Relaxed structures from a DFT study of CH3CHNCH3 adsorbed on Ru/Si-terminated CsCl-type RuSi(110)

They can include metastable forms and reference structures, such as a clean host or a free molecule. Learned potentials proposed many of the starting structures, and made any amorphous part.

A slab (C3H7NRu32Si32), relaxed in rev-vdW-DF2 with the first 32 atoms held:
75
Lattice="10.1525 0 0 -3.3842 9.5719 0 0 0 25" pbc="T T F"
Ru 0.846 1.196 6
Si 3.384 1.196 6
Ru 5.922 1.196 6
Si 8.46 1.196 6
Si 0 3.59 6
Ru 2.538 3.59 6
Si 5.076 3.59 6
Ru 7.614 3.59 6
Ru -0.846 5.982 6
Si 1.692 5.982 6
Ru 4.23 5.982 6
Si 6.768 5.982 6
Si -1.692 8.375 6
Ru 0.846 8.375 6
Si 3.384 8.375 6
Ru 5.922 8.375 6
Si 0 0 8.072
Ru 2.538 0 8.072
Si 5.076 0 8.072
Ru 7.614 0 8.072
Ru -0.846 2.393 8.072
Si 1.692 2.393 8.072
Ru 4.23 2.393 8.072
Si 6.768 2.393 8.072
Si -1.692 4.786 8.072
Ru 0.846 4.786 8.072
Si 3.384 4.786 8.072
Ru 5.922 4.786 8.072
Ru -2.538 7.179 8.072
Si 0 7.179 8.072
Ru 2.538 7.179 8.072
Si 5.076 7.179 8.072
Ru 0.833 1.212 10.108
Ru 5.929 1.169 10.093
Ru 2.532 3.59 10.099
Ru 7.614 3.564 10.118
Ru -0.849 5.971 10.088
Ru 4.217 5.981 10.082
Ru 0.835 8.365 10.087
Ru 5.905 8.381 10.09
Si 3.392 1.203 10.178
Si 8.463 1.199 10.213
Si 0.002 3.584 10.209
Si 5.072 3.591 10.187
Si 1.685 5.978 10.177
Si 6.765 5.992 10.164
Si 3.363 8.346 10.157
Si -1.683 8.38 10.18
Ru 2.571 0.022 12.128
Ru 4.241 2.394 12.135
Ru 0.843 4.805 12.133
Ru 5.928 4.837 12.116
Ru -2.527 7.184 12.116
Ru 2.524 7.182 12.116
Si 5.12 0.029 12.242
Ru 9.3 2.321 12.204
Si -1.678 4.804 12.189
Si -3.323 9.546 12.199
Ru 4.27 9.562 12.181
Si 1.671 2.4 12.3
Si 3.402 4.79 12.257
Si 0.002 7.206 12.266
Si 5.082 7.212 12.296
Si 6.701 2.517 12.455
N 7.808 2.212 13.897
C 7.62 0.777 14.204
H 6.605 0.647 14.627
H 7.83 4.146 14.746
H 9.668 0.38 14.864
C 7.941 3.101 15.066
C 8.629 0.201 15.184
H 5.103 8.688 15.271
H 8.929 2.978 15.533
H 7.151 2.871 15.803
H 8.502 0.637 16.192

A slab (C3H7NRu32Si32), relaxed in rev-vdW-DF2 with the first 32 atoms held:
75
Lattice="10.1525 0 0 -3.3842 9.5719 0 0 0 25" pbc="T T F"
Ru 0.846 1.196 6
Si 3.384 1.196 6
Ru 5.922 1.196 6
Si 8.46 1.196 6
Si 0 3.59 6
Ru 2.538 3.59 6
Si 5.076 3.59 6
Ru 7.614 3.59 6
Ru -0.846 5.982 6
Si 1.692 5.982 6
Ru 4.23 5.982 6
Si 6.768 5.982 6
Si -1.692 8.375 6
Ru 0.846 8.375 6
Si 3.384 8.375 6
Ru 5.922 8.375 6
Si 0 0 8.072
Ru 2.538 0 8.072
Si 5.076 0 8.072
Ru 7.614 0 8.072
Ru -0.846 2.393 8.072
Si 1.692 2.393 8.072
Ru 4.23 2.393 8.072
Si 6.768 2.393 8.072
Si -1.692 4.786 8.072
Ru 0.846 4.786 8.072
Si 3.384 4.786 8.072
Ru 5.922 4.786 8.072
Ru -2.538 7.179 8.072
Si 0 7.179 8.072
Ru 2.538 7.179 8.072
Si 5.076 7.179 8.072
Ru 0.801 1.227 10.124
Ru 5.923 1.203 10.093
Ru 2.539 3.58 10.094
Ru 7.657 3.558 10.123
Ru -0.855 5.981 10.093
Ru 4.233 5.98 10.081
Ru 0.843 8.377 10.081
Ru 5.93 8.378 10.093
Si 3.389 1.196 10.183
Si 8.456 1.189 10.211
Si 0.003 3.595 10.212
Si 5.071 3.59 10.184
Si 1.696 5.988 10.166
Si 6.766 5.987 10.183
Si -1.69 8.371 10.184
Si 3.381 8.371 10.169
Ru 2.538 0.001 12.116
Ru 4.233 2.39 12.137
Ru 0.868 4.816 12.117
Ru 5.922 4.786 12.116
Ru 2.537 7.178 12.113
Ru 7.612 7.18 12.138
Ru 4.211 9.541 12.12
Si 1.715 2.397 12.221
Si 6.748 2.392 12.217
Si -1.696 4.811 12.223
Si -3.379 9.555 12.229
Ru -0.847 2.396 12.281
Si 3.398 4.796 12.292
Si 0.007 7.196 12.29
Si 5.068 7.16 12.289
Si 1.678 9.557 12.29
N -0.85 2.45 14.462
H 8.35 0.581 14.619
H 0.456 3.997 14.579
C 8.43 1.519 15.188
C -0.186 3.313 15.151
H 7.418 1.951 15.258
H 8.805 1.3 16.198
C -0.22 3.482 16.637
H 0.335 4.385 16.919
H -1.25 3.566 17.014
H 0.247 2.623 17.147

A slab (C3H7NRu32Si32), relaxed in rev-vdW-DF2 with the first 32 atoms held:
75
Lattice="10.1525 0 0 -3.3842 9.5719 0 0 0 25" pbc="T T F"
Ru 0.846 1.196 6
Si 3.384 1.196 6
Ru 5.922 1.196 6
Si 8.46 1.196 6
Si 0 3.59 6
Ru 2.538 3.59 6
Si 5.076 3.59 6
Ru 7.614 3.59 6
Ru -0.846 5.982 6
Si 1.692 5.982 6
Ru 4.23 5.982 6
Si 6.768 5.982 6
Si -1.692 8.375 6
Ru 0.846 8.375 6
Si 3.384 8.375 6
Ru 5.922 8.375 6
Si 0 0 8.072
Ru 2.538 0 8.072
Si 5.076 0 8.072
Ru 7.614 0 8.072
Ru -0.846 2.393 8.072
Si 1.692 2.393 8.072
Ru 4.23 2.393 8.072
Si 6.768 2.393 8.072
Si -1.692 4.786 8.072
Ru 0.846 4.786 8.072
Si 3.384 4.786 8.072
Ru 5.922 4.786 8.072
Ru -2.538 7.179 8.072
Si 0 7.179 8.072
Ru 2.538 7.179 8.072
Si 5.076 7.179 8.072
Ru 0.837 1.188 10.084
Ru 5.919 1.187 10.089
Ru 2.509 3.598 10.098
Ru 7.603 3.576 10.088
Ru -0.846 5.949 10.08
Ru 4.213 6 10.109
Ru 0.851 8.354 10.108
Ru 5.918 8.373 10.101
Si 3.38 1.206 10.168
Si 8.456 1.193 10.176
Si -0.02 3.559 10.157
Si 5.086 3.597 10.179
Si 1.687 5.992 10.213
Si 6.776 5.991 10.179
Si -1.683 8.373 10.192
Si 3.388 8.374 10.207
Ru 2.557 0.041 12.125
Ru 7.614 0.025 12.132
Ru -0.846 2.394 12.115
Ru 4.239 2.408 12.116
Ru 5.959 4.807 12.127
Ru -2.517 7.187 12.138
Si 5.088 0.019 12.185
Si -1.652 4.813 12.224
Ru 0.863 4.813 12.192
Si 3.441 4.763 12.198
Ru 2.531 7.114 12.202
Si 0.022 0.005 12.255
Si 1.706 2.439 12.304
Si 6.777 2.425 12.272
Si 5.07 7.195 12.293
Si -0.039 7.3 12.542
N 1.109 7.007 13.953
C 0.974 5.554 14.235
H 1.928 5.195 14.659
H 1.373 8.923 14.802
H -1.119 5.636 14.888
C 1.366 7.87 15.115
C -0.152 5.213 15.204
H -0.265 4.122 15.271
H 2.347 7.622 15.551
H 0.583 7.74 15.879
H 0.066 5.59 16.22

A slab (C3H7NRu32Si32), relaxed in rev-vdW-DF2 with the first 32 atoms held:
75
Lattice="10.1525 0 0 -3.3842 9.5719 0 0 0 25" pbc="T T F"
Ru 0.846 1.196 6
Si 3.384 1.196 6
Ru 5.922 1.196 6
Si 8.46 1.196 6
Si 0 3.59 6
Ru 2.538 3.59 6
Si 5.076 3.59 6
Ru 7.614 3.59 6
Ru -0.846 5.982 6
Si 1.692 5.982 6
Ru 4.23 5.982 6
Si 6.768 5.982 6
Si -1.692 8.375 6
Ru 0.846 8.375 6
Si 3.384 8.375 6
Ru 5.922 8.375 6
Si 0 0 8.072
Ru 2.538 0 8.072
Si 5.076 0 8.072
Ru 7.614 0 8.072
Ru -0.846 2.393 8.072
Si 1.692 2.393 8.072
Ru 4.23 2.393 8.072
Si 6.768 2.393 8.072
Si -1.692 4.786 8.072
Ru 0.846 4.786 8.072
Si 3.384 4.786 8.072
Ru 5.922 4.786 8.072
Ru -2.538 7.179 8.072
Si 0 7.179 8.072
Ru 2.538 7.179 8.072
Si 5.076 7.179 8.072
Ru 0.848 1.204 10.092
Ru 5.876 1.232 10.132
Ru 2.585 3.556 10.132
Ru 7.609 3.586 10.096
Ru -0.842 5.98 10.08
Ru 4.231 5.974 10.097
Ru 0.854 8.379 10.092
Ru 5.917 8.379 10.081
Si 3.381 1.194 10.217
Si 8.468 1.198 10.184
Si -0.007 3.589 10.182
Si 5.08 3.594 10.208
Si 1.689 5.988 10.183
Si 6.773 5.987 10.169
Si -1.695 8.372 10.163
Si 3.388 8.369 10.181
Ru 7.612 0.004 12.115
Ru -0.846 2.396 12.135
Ru 0.84 4.784 12.115
Ru 5.945 4.804 12.128
Ru -2.537 7.184 12.109
Ru 2.545 7.174 12.134
Ru -0.869 9.541 12.115
Si 1.666 2.388 12.232
Si 6.79 2.392 12.231
Si 3.363 4.795 12.208
Si 1.703 9.543 12.202
Ru 4.227 2.396 12.319
Si -1.676 4.799 12.277
Si -0.003 7.16 12.284
Si 5.087 7.212 12.267
Si 6.755 9.566 12.285
H 5.928 4.411 14.326
N 4.196 2.27 14.513
H 2.685 0.786 14.563
H 4.333 0.197 14.877
H 4.442 5.205 14.924
C 3.635 1.026 15.069
C 5.202 4.445 15.172
C 4.576 3.125 15.401
H 5.74 4.781 16.069
H 3.46 1.115 16.153
H 4.415 2.848 16.455

A slab (C3H7NRu32Si32), relaxed in rev-vdW-DF2 with the first 32 atoms held:
75
Lattice="10.1525 0 0 -3.3842 9.5719 0 0 0 25" pbc="T T F"
Ru 0.846 1.196 6
Si 3.384 1.196 6
Ru 5.922 1.196 6
Si 8.46 1.196 6
Si 0 3.59 6
Ru 2.538 3.59 6
Si 5.076 3.59 6
Ru 7.614 3.59 6
Ru -0.846 5.982 6
Si 1.692 5.982 6
Ru 4.23 5.982 6
Si 6.768 5.982 6
Si -1.692 8.375 6
Ru 0.846 8.375 6
Si 3.384 8.375 6
Ru 5.922 8.375 6
Si 0 0 8.072
Ru 2.538 0 8.072
Si 5.076 0 8.072
Ru 7.614 0 8.072
Ru -0.846 2.393 8.072
Si 1.692 2.393 8.072
Ru 4.23 2.393 8.072
Si 6.768 2.393 8.072
Si -1.692 4.786 8.072
Ru 0.846 4.786 8.072
Si 3.384 4.786 8.072
Ru 5.922 4.786 8.072
Ru -2.538 7.179 8.072
Si 0 7.179 8.072
Ru 2.538 7.179 8.072
Si 5.076 7.179 8.072
Ru 0.843 1.191 10.08
Ru 5.93 1.195 10.066
Ru 2.542 3.587 10.071
Ru 7.618 3.594 10.084
Ru -0.847 5.992 10.071
Ru 4.228 5.989 10.078
Ru 5.921 8.375 10.1
Si 3.37 1.201 10.187
Si 8.45 1.194 10.172
Si -0.018 3.575 10.159
Si 5.093 3.599 10.157
Si 1.691 5.972 10.176
Si 6.772 5.983 10.169
Si -1.699 8.399 10.22
Ru 0.85 8.381 10.205
Si 3.394 8.362 10.206
Ru 7.599 0.018 12.134
Ru 4.266 2.43 12.08
Ru 9.284 2.368 12.121
Ru 0.822 4.73 12.081
Ru 5.932 4.802 12.117
Ru 7.619 7.148 12.122
Ru 2.488 0.109 12.177
Si 3.385 4.745 12.245
Si -0.037 7.087 12.249
Ru 2.606 7.061 12.155
Si 5.13 0.063 12.267
Si 1.68 2.405 12.252
Si 6.776 2.422 12.314
Si 8.447 4.747 12.305
Si 5.083 7.194 12.285
Si -3.372 9.558 12.271
N 0.675 9.189 13.716
C 0.759 7.727 13.94
H 1.841 7.452 14.163
H 4.236 1.5 14.64
C 4.156 0.441 14.932
H -1.123 7.453 14.994
H 0.013 6.091 15.133
C -0.058 7.189 15.113
H 5.055 0.165 15.515
H 3.261 0.322 15.56
H 0.304 7.574 16.079
